Relaxed structures from a DFT study of interstitial Ti at the Frank partial of interstitial type in Si (Fd-3m)

They can include metastable forms and reference structures, such as a clean host or a free molecule. Learned potentials proposed many of the starting structures, and made any amorphous part.

The defect in the dipole's cell (Si624Ti, charge +1, net moment 3 μB), relaxed in r2SCAN:
625
Lattice="20.0514 -20.3168 -0.0005 20.2121 20.3168 -0.0013 0 0 15.3992" pbc="T T T"
Si 25.358 -12.391 0.02
Si 18.649 -9.757 0.017
Si 14.122 -9.157 0.004
Si 20.897 -9.01 0.039
Si 14.135 -6.766 0.043
Si 25.52 6.817 0.003
Si 18.793 9.022 0.038
Si 21.04 9.773 0.015
Si 14.335 12.4 0.02
Si 25.372 -10.048 0.058
Si 27.656 -9.519 0.102
Si 27.652 -7.138 0.118
Si 20.919 -6.66 0.079
Si 29.917 -6.558 0.13
Si 23.197 -5.975 0.099
Si 16.369 -5.896 0.067
Si 23.236 -3.601 0.139
Si 16.38 -3.516 0.118
Si 11.799 -2.808 0.119
Si 18.657 -2.738 0.128
Si 21.017 2.748 0.124
Si 27.882 2.751 0.118
Si 23.29 3.539 0.097
Si 16.446 3.606 0.139
Si 23.301 5.918 0.059
Si 16.488 5.981 0.099
Si 9.775 6.563 0.131
Si 18.766 6.671 0.077
Si 12.038 7.145 0.119
Si 12.036 9.527 0.102
Si 14.319 10.057 0.058
Si 29.937 -4.162 0.173
Si 25.522 -2.899 0.167
Si 18.703 -0.367 0.191
Si 20.978 0.375 0.189
Si 14.161 2.896 0.167
Si 9.757 4.166 0.176
Si 25.503 -0.481 0.279
Si 14.173 0.475 0.279
Si 11.913 -0.292 0.424
Si 27.76 0.272 0.442
Si 8.303 -1.337 1.471
Si 31.411 1.334 1.454
Si 6.016 -1.136 1.596
Si 33.697 1.138 1.591
Si 19.754 -19.148 1.748
Si 35.853 -1.95 1.736
Si 33.742 -1.123 1.651
Si 5.956 1.126 1.654
Si 3.847 1.957 1.738
Si 37.82 1.979 1.729
Si 22.092 18.35 1.73
Si 19.946 19.158 1.747
Si 17.572 -15.996 1.835
Si 6.388 -4.767 1.839
Si 8.505 -3.633 1.839
Si 31.295 3.619 1.849
Si 33.363 4.796 1.831
Si 22.132 16.008 1.833
Si 24.121 -16.06 1.868
Si 19.764 -15.202 1.853
Si 26.442 -13.25 1.944
Si 13.101 -13.199 1.867
Si 19.755 -12.871 1.897
Si 15.278 -12.224 1.888
Si 21.989 -12.143 1.919
Si 15.278 -9.868 1.925
Si 10.831 -9.536 1.89
Si 17.505 -9.015 1.947
Si 10.863 -7.167 1.887
Si 33.332 -4.732 1.896
Si 35.628 -4.249 1.867
Si 6.364 4.741 1.897
Ti 28.823 4.713 1.899
Si 28.774 7.311 1.899
Si 22.186 9.035 1.945
Si 28.902 9.667 1.886
Si 24.413 9.892 1.923
Si 17.704 12.155 1.918
Si 24.429 12.249 1.885
Si 19.938 12.884 1.896
Si 26.613 13.223 1.865
Si 13.251 13.259 1.944
Si 19.938 15.215 1.852
Si 28.739 -10.438 2.031
Si 22.009 -9.808 1.961
Si 24.285 -9.183 1.985
Si 31 -7.492 2.04
Si 24.305 -6.82 2.021
Si 17.517 -6.654 1.988
Si 26.585 -6.205 2.047
Si 12.984 -6.016 1.971
Si 19.779 -5.882 2.007
Si 12.969 -3.584 2.035
Si 19.807 -3.519 2.049
Si 15.228 -2.731 2.05
Si 19.874 3.532 2.049
Si 26.617 3.53 2.035
Si 19.904 5.895 2.007
Si 13.104 6.21 2.047
Si 26.627 6.162 1.963
Si 22.163 6.674 1.987
Si 15.383 6.829 2.021
Si 8.693 7.499 2.041
Si 15.406 9.192 1.985
Si 17.681 9.82 1.96
Si 10.953 10.446 2.031
Si 26.62 -3.799 2.082
Si 28.902 -3.165 2.134
Si 22.094 -2.794 2.068
Si 22.107 -0.418 2.125
Si 17.567 0.424 2.124
Si 24.375 2.726 2.051
Si 17.588 2.8 2.067
Si 10.79 3.159 2.136
Si 13.068 3.803 2.083
Si 15.302 -0.337 2.177
Si 24.376 0.328 2.179
Si 28.819 -0.732 2.423
Si 10.878 0.721 2.424
Si 8.828 -0.067 3.334
Si 30.866 0.078 3.322
Si 5.04 -1.927 3.543
Si 34.663 1.936 3.541
Si 32.54 -1.587 3.573
Si 2.885 -1.159 3.646
Si 36.818 1.169 3.644
Si 7.156 1.597 3.574
Si 20.764 -18.342 3.678
Si 36.849 -1.145 3.66
Si 2.85 1.154 3.662
Si 18.935 18.353 3.677
Si 20.837 -16.001 3.774
Si 23.052 -15.261 3.796
Si 16.485 -15.226 3.769
Si 16.435 -12.905 3.811
Si 23.078 -12.948 3.841
Si 18.647 -12.097 3.828
Si 11.96 -10.22 3.816
Si 9.707 -6.535 3.804
Si 5.183 -4.216 3.755
Si 9.727 -4.145 3.788
Si 32.248 -3.874 3.817
Si 7.446 3.882 3.819
Si 34.535 4.225 3.756
Si 29.991 6.575 3.807
Si 32.123 7.732 3.776
Si 27.733 10.251 3.825
Si 21.049 12.113 3.825
Si 27.785 12.618 3.795
Si 23.261 12.922 3.807
Si 16.614 12.958 3.84
Si 23.227 15.243 3.764
Si 16.646 15.271 3.796
Si 18.862 16.011 3.773
Si 25.358 -12.391 3.87
Si 25.372 -10.048 3.908
Si 18.649 -9.757 3.869
Si 14.121 -9.158 3.853
Si 20.898 -9.009 3.889
Si 14.134 -6.766 3.892
Si 20.919 -6.659 3.929
Si 23.198 -5.974 3.95
Si 16.368 -5.897 3.917
Si 30.084 4.132 3.89
Si 23.299 5.916 3.923
Si 16.488 5.981 3.95
Si 18.766 6.671 3.93
Si 25.521 6.806 3.925
Si 18.793 9.022 3.889
Si 25.565 9.192 3.857
Si 21.04 9.773 3.868
Si 14.319 10.057 3.908
Si 14.335 12.4 3.869
Si 27.656 -9.519 3.952
Si 27.652 -7.138 3.969
Si 29.917 -6.559 3.981
Si 29.937 -4.163 4.026
Si 23.238 -3.598 3.99
Si 16.379 -3.517 3.968
Si 25.525 -2.895 4.016
Si 11.799 -2.808 3.97
Si 18.657 -2.739 3.979
Si 18.702 -0.367 4.043
Si 20.977 0.375 4.045
Si 21.015 2.747 3.983
Si 27.889 2.778 3.961
Si 14.161 2.896 4.017
Si 23.286 3.538 3.989
Si 16.446 3.606 3.99
Si 9.757 4.166 4.026
Si 9.775 6.563 3.982
Si 12.038 7.145 3.969
Si 12.036 9.527 3.952
Si 25.509 -0.475 4.131
Si 14.173 0.475 4.13
Si 11.913 -0.292 4.275
Si 27.774 0.275 4.266
Si 8.303 -1.337 5.321
Si 31.401 1.332 5.319
Si 6.016 -1.136 5.446
Si 33.689 1.142 5.444
Si 33.741 -1.119 5.503
Si 5.956 1.126 5.504
Si 19.754 -19.147 5.598
Si 35.852 -1.948 5.586
Si 3.847 1.957 5.587
Si 37.82 1.98 5.58
Si 22.093 18.349 5.58
Si 19.946 19.158 5.597
Si 24.121 -16.06 5.718
Si 17.573 -15.996 5.688
Si 19.765 -15.202 5.705
Si 13.068 -13.2 5.712
Si 19.756 -12.871 5.749
Si 15.258 -12.228 5.734
Si 10.809 -9.573 5.741
Si 10.856 -7.193 5.737
Si 6.388 -4.766 5.689
Si 33.331 -4.732 5.745
Si 35.627 -4.248 5.717
Si 8.504 -3.632 5.69
Si 6.364 4.741 5.747
Si 33.34 4.793 5.692
Si 28.829 7.205 5.74
Si 28.889 9.588 5.74
Si 24.428 12.254 5.738
Si 19.938 12.884 5.746
Si 26.613 13.224 5.716
Si 19.938 15.215 5.702
Si 22.132 16.008 5.684
Si 26.441 -13.25 5.794
Si 21.99 -12.143 5.77
Si 15.273 -9.87 5.776
Si 22.01 -9.808 5.811
Si 24.285 -9.182 5.835
Si 17.502 -9.017 5.797
Si 17.517 -6.655 5.838
Si 12.977 -6.029 5.821
Si 31.251 3.618 5.786
Si 26.713 6.04 5.819
Si 22.16 6.673 5.846
Si 22.187 9.035 5.797
Si 15.406 9.192 5.835
Si 17.681 9.82 5.811
Si 24.413 9.899 5.78
Si 17.704 12.155 5.768
Si 13.251 13.259 5.793
Si 28.739 -10.438 5.881
Si 31 -7.492 5.891
Si 24.305 -6.819 5.871
Si 26.586 -6.203 5.897
Si 19.779 -5.882 5.857
Si 26.621 -3.795 5.933
Si 12.965 -3.592 5.885
Si 19.809 -3.518 5.9
Si 22.097 -2.789 5.918
Si 15.225 -2.735 5.9
Si 24.464 2.744 5.901
Si 17.586 2.798 5.919
Si 19.871 3.531 5.904
Si 26.727 3.604 5.869
Si 13.068 3.803 5.933
Si 19.902 5.894 5.86
Si 13.104 6.21 5.897
Si 15.383 6.829 5.872
Si 8.693 7.499 5.891
Si 10.953 10.446 5.881
Si 28.9 -3.156 5.984
Si 22.119 -0.413 5.975
Si 15.3 -0.34 6.027
Si 24.386 0.349 6.028
Si 17.565 0.422 5.976
Si 10.791 3.159 5.986
Si 28.815 -0.717 6.276
Si 10.878 0.721 6.274
Si 8.828 -0.067 7.184
Si 30.866 0.071 7.184
Si 5.04 -1.928 7.393
Si 32.542 -1.59 7.424
Si 7.156 1.597 7.424
Si 34.66 1.939 7.392
Si 20.765 -18.342 7.528
Si 2.886 -1.158 7.495
Si 36.849 -1.144 7.51
Si 2.85 1.155 7.511
Si 36.815 1.17 7.494
Si 18.935 18.354 7.526
Si 20.839 -16 7.624
Si 23.053 -15.261 7.646
Si 16.479 -15.225 7.618
Si 5.184 -4.218 7.606
Si 9.727 -4.15 7.637
Si 34.527 4.23 7.611
Si 32.118 7.722 7.647
Si 27.785 12.611 7.643
Si 23.227 15.244 7.616
Si 16.645 15.272 7.645
Si 18.861 16.012 7.622
Si 16.427 -12.904 7.657
Si 23.078 -12.948 7.692
Si 25.358 -12.391 7.72
Si 18.641 -12.097 7.675
Si 11.954 -10.231 7.668
Si 18.648 -9.757 7.718
Si 14.115 -9.163 7.703
Si 20.897 -9.009 7.739
Si 14.132 -6.771 7.742
Si 9.706 -6.541 7.652
Si 32.248 -3.875 7.667
Si 7.446 3.882 7.668
Si 29.947 4.17 7.666
Si 29.984 6.559 7.656
Si 25.556 6.785 7.74
Si 18.793 9.021 7.739
Si 25.577 9.179 7.699
Si 21.041 9.772 7.719
Si 27.738 10.245 7.665
Si 21.049 12.113 7.675
Si 14.335 12.401 7.719
Si 23.261 12.923 7.659
Si 16.614 12.959 7.69
Si 25.372 -10.048 7.758
Si 27.656 -9.519 7.802
Si 27.653 -7.137 7.818
Si 20.92 -6.659 7.779
Si 29.917 -6.556 7.83
Si 23.199 -5.971 7.799
Si 16.367 -5.898 7.767
Si 23.24 -3.596 7.84
Si 16.379 -3.518 7.818
Si 11.798 -2.811 7.82
Si 18.657 -2.739 7.828
Si 21.03 2.749 7.828
Si 27.887 2.816 7.814
Si 23.308 3.531 7.818
Si 16.445 3.605 7.841
Si 23.321 5.911 7.766
Si 16.487 5.981 7.801
Si 9.774 6.564 7.831
Si 18.765 6.671 7.782
Si 12.038 7.145 7.818
Si 12.035 9.527 7.802
Si 14.319 10.057 7.757
Si 29.936 -4.159 7.875
Si 25.527 -2.888 7.867
Si 18.706 -0.367 7.892
Si 20.981 0.377 7.892
Si 14.16 2.895 7.868
Si 9.758 4.167 7.876
Si 25.515 -0.467 7.979
Si 14.172 0.474 7.979
Si 11.913 -0.294 8.125
Si 27.775 0.299 8.123
Si 8.304 -1.339 9.171
Si 31.394 1.347 9.168
Si 6.016 -1.136 9.296
Si 33.682 1.146 9.293
Si 19.753 -19.147 9.447
Si 35.852 -1.947 9.435
Si 33.743 -1.116 9.351
Si 5.957 1.126 9.354
Si 3.848 1.957 9.437
Si 37.819 1.981 9.429
Si 22.092 18.352 9.429
Si 19.945 19.159 9.447
Si 17.572 -15.995 9.535
Si 6.388 -4.771 9.539
Si 8.505 -3.635 9.539
Si 31.194 3.642 9.546
Si 33.309 4.784 9.538
Si 22.13 16.011 9.532
Si 24.123 -16.06 9.568
Si 19.764 -15.202 9.553
Si 13.079 -13.208 9.568
Si 26.442 -13.25 9.644
Si 19.751 -12.871 9.597
Si 15.262 -12.23 9.588
Si 21.986 -12.143 9.619
Si 15.271 -9.873 9.625
Si 10.806 -9.574 9.591
Si 17.5 -9.017 9.646
Si 10.855 -7.194 9.587
Si 33.331 -4.733 9.595
Si 35.626 -4.247 9.567
Si 6.365 4.741 9.597
Si 28.831 7.211 9.59
Si 22.192 9.031 9.645
Si 28.885 9.59 9.59
Si 24.421 9.886 9.623
Si 17.704 12.155 9.617
Si 24.431 12.244 9.585
Si 19.937 12.885 9.595
Si 26.615 13.219 9.565
Si 13.251 13.258 9.643
Si 19.937 15.216 9.551
Si 28.739 -10.438 9.73
Si 22.009 -9.808 9.661
Si 24.285 -9.182 9.685
Si 30.999 -7.49 9.74
Si 24.305 -6.819 9.721
Si 17.516 -6.656 9.688
Si 26.585 -6.202 9.746
Si 12.976 -6.03 9.67
Si 19.779 -5.882 9.707
Si 12.965 -3.593 9.735
Si 19.809 -3.519 9.749
Si 15.225 -2.735 9.749
Si 24.461 2.746 9.749
Si 19.879 3.53 9.749
Si 26.72 3.607 9.731
Si 19.911 5.893 9.707
Si 26.712 6.044 9.669
Si 13.102 6.21 9.747
Si 22.173 6.669 9.688
Si 15.381 6.829 9.721
Si 8.693 7.499 9.741
Si 15.405 9.192 9.684
Si 17.68 9.82 9.66
Si 10.953 10.447 9.73
Si 26.621 -3.795 9.782
Si 28.899 -3.153 9.834
Si 22.097 -2.789 9.767
Si 22.12 -0.413 9.824
Si 17.567 0.422 9.824
Si 17.591 2.798 9.767
Si 10.79 3.158 9.835
Si 13.067 3.802 9.783
Si 15.301 -0.34 9.877
Si 24.386 0.35 9.876
Si 28.811 -0.715 10.123
Si 10.877 0.72 10.124
Si 8.828 -0.068 11.033
Si 30.867 0.066 11.021
Si 5.04 -1.927 11.242
Si 34.661 1.939 11.239
Si 32.543 -1.593 11.269
Si 2.885 -1.158 11.345
Si 36.816 1.17 11.342
Si 7.155 1.597 11.274
Si 20.765 -18.342 11.377
Si 36.849 -1.144 11.359
Si 2.85 1.155 11.361
Si 34.524 4.229 11.446
Si 18.935 18.354 11.376
Si 20.84 -16 11.472
Si 23.055 -15.261 11.495
Si 16.477 -15.225 11.464
Si 16.426 -12.904 11.51
Si 23.079 -12.948 11.54
Si 18.641 -12.097 11.527
Si 11.954 -10.231 11.516
Si 9.706 -6.541 11.502
Si 5.183 -4.216 11.453
Si 9.727 -4.15 11.487
Si 32.248 -3.877 11.516
Si 7.446 3.882 11.518
Si 29.948 4.169 11.474
Si 29.984 6.558 11.505
Si 32.117 7.721 11.495
Si 27.74 10.242 11.518
Si 21.048 12.113 11.523
Si 27.786 12.609 11.496
Si 23.26 12.925 11.501
Si 16.614 12.959 11.539
Si 23.226 15.245 11.461
Si 16.645 15.272 11.494
Si 18.861 16.012 11.472
Si 25.358 -12.391 11.569
Si 25.372 -10.048 11.607
Si 18.648 -9.757 11.567
Si 14.115 -9.163 11.553
Si 20.897 -9.009 11.588
Si 14.132 -6.771 11.592
Si 20.92 -6.659 11.628
Si 23.199 -5.972 11.649
Si 16.367 -5.898 11.616
Si 23.323 5.91 11.617
Si 16.487 5.981 11.647
Si 18.765 6.671 11.625
Si 25.558 6.783 11.592
Si 18.793 9.021 11.586
Si 25.578 9.177 11.553
Si 21.04 9.773 11.564
Si 14.319 10.057 11.607
Si 14.335 12.4 11.569
Si 27.656 -9.519 11.651
Si 27.653 -7.137 11.667
Si 29.916 -6.555 11.68
Si 29.935 -4.158 11.724
Si 23.241 -3.596 11.689
Si 16.379 -3.518 11.667
Si 25.527 -2.888 11.716
Si 11.798 -2.811 11.669
Si 18.657 -2.739 11.677
Si 18.706 -0.367 11.741
Si 20.981 0.376 11.74
Si 21.031 2.748 11.678
Si 27.887 2.817 11.667
Si 14.16 2.896 11.716
Si 23.309 3.53 11.667
Si 16.445 3.605 11.688
Si 9.757 4.166 11.726
Si 9.774 6.563 11.681
Si 12.038 7.145 11.668
Si 12.035 9.527 11.652
Si 25.515 -0.467 11.827
Si 14.172 0.474 11.828
Si 11.913 -0.294 11.974
Si 27.774 0.302 11.973
Si 8.303 -1.336 13.02
Si 31.401 1.325 13.007
Si 6.015 -1.136 13.145
Si 33.69 1.14 13.14
Si 33.743 -1.121 13.2
Si 5.956 1.126 13.204
Si 19.755 -19.148 13.297
Si 35.853 -1.949 13.285
Si 3.847 1.957 13.287
Si 37.821 1.98 13.277
Si 31.24 3.628 13.318
Si 22.093 18.349 13.279
Si 19.946 19.158 13.297
Si 24.121 -16.06 13.418
Si 17.575 -15.996 13.379
Si 19.767 -15.202 13.4
Si 13.067 -13.201 13.424
Si 19.756 -12.871 13.445
Si 15.257 -12.228 13.441
Si 10.809 -9.574 13.441
Si 10.856 -7.194 13.437
Si 6.387 -4.765 13.388
Si 33.332 -4.733 13.444
Si 35.627 -4.249 13.416
Si 8.504 -3.632 13.387
Si 6.364 4.741 13.447
Si 33.335 4.793 13.385
Si 28.833 7.197 13.447
Si 28.891 9.583 13.442
Si 24.426 12.256 13.43
Si 19.938 12.884 13.444
Si 26.612 13.226 13.411
Si 19.938 15.215 13.401
Si 22.132 16.008 13.382
Si 26.441 -13.25 13.493
Si 21.99 -12.143 13.468
Si 15.273 -9.87 13.474
Si 22.01 -9.808 13.51
Si 24.285 -9.182 13.534
Si 17.502 -9.017 13.495
Si 17.517 -6.655 13.537
Si 12.977 -6.03 13.52
Si 26.714 6.037 13.522
Si 22.16 6.673 13.528
Si 22.187 9.035 13.492
Si 15.406 9.192 13.534
Si 17.681 9.82 13.509
Si 24.411 9.902 13.462
Si 17.704 12.155 13.467
Si 13.251 13.258 13.493
Si 28.739 -10.438 13.58
Si 30.999 -7.492 13.589
Si 24.305 -6.819 13.57
Si 26.586 -6.203 13.596
Si 19.779 -5.882 13.556
Si 26.621 -3.795 13.631
Si 12.965 -3.593 13.584
Si 19.809 -3.519 13.598
Si 22.097 -2.79 13.616
Si 15.225 -2.735 13.599
Si 24.465 2.742 13.598
Si 17.586 2.798 13.615
Si 19.872 3.531 13.593
Si 26.729 3.599 13.592
Si 13.068 3.802 13.632
Si 19.902 5.894 13.553
Si 13.104 6.21 13.596
Si 15.383 6.829 13.57
Si 8.693 7.499 13.591
Si 10.953 10.446 13.58
Si 28.9 -3.152 13.684
Si 22.119 -0.414 13.672
Si 15.3 -0.34 13.726
Si 24.385 0.346 13.725
Si 17.566 0.422 13.673
Si 10.79 3.159 13.685
Si 28.808 -0.711 13.975
Si 10.878 0.721 13.973
Si 8.828 -0.067 14.883
Si 30.863 0.07 14.874
Si 5.04 -1.927 15.093
Si 32.541 -1.591 15.119
Si 7.155 1.597 15.123
Si 34.665 1.934 15.086
Si 20.764 -18.343 15.227
Si 2.885 -1.159 15.195
Si 36.849 -1.146 15.209
Si 2.85 1.154 15.211
Si 36.819 1.167 15.191
Si 18.935 18.353 15.226
Si 20.837 -16.001 15.322
Si 23.052 -15.261 15.345
Si 16.489 -15.225 15.31
Si 9.707 -6.534 15.349
Si 5.183 -4.217 15.304
Si 9.727 -4.145 15.335
Si 30.068 4.129 15.267
Si 34.54 4.224 15.293
Si 27.784 12.62 15.342
Si 23.227 15.243 15.314
Si 16.646 15.271 15.344
Si 18.862 16.011 15.322
Si 16.435 -12.904 15.355
Si 23.078 -12.948 15.39
Si 18.646 -12.097 15.374
Si 11.961 -10.22 15.368
Si 32.249 -3.877 15.366
Si 7.446 3.882 15.368
Si 29.999 6.561 15.362
Si 32.122 7.734 15.367
Si 25.562 9.2 15.39
Si 27.731 10.254 15.353
Si 21.049 12.113 15.373
Si 23.261 12.922 15.355
Si 16.614 12.958 15.389
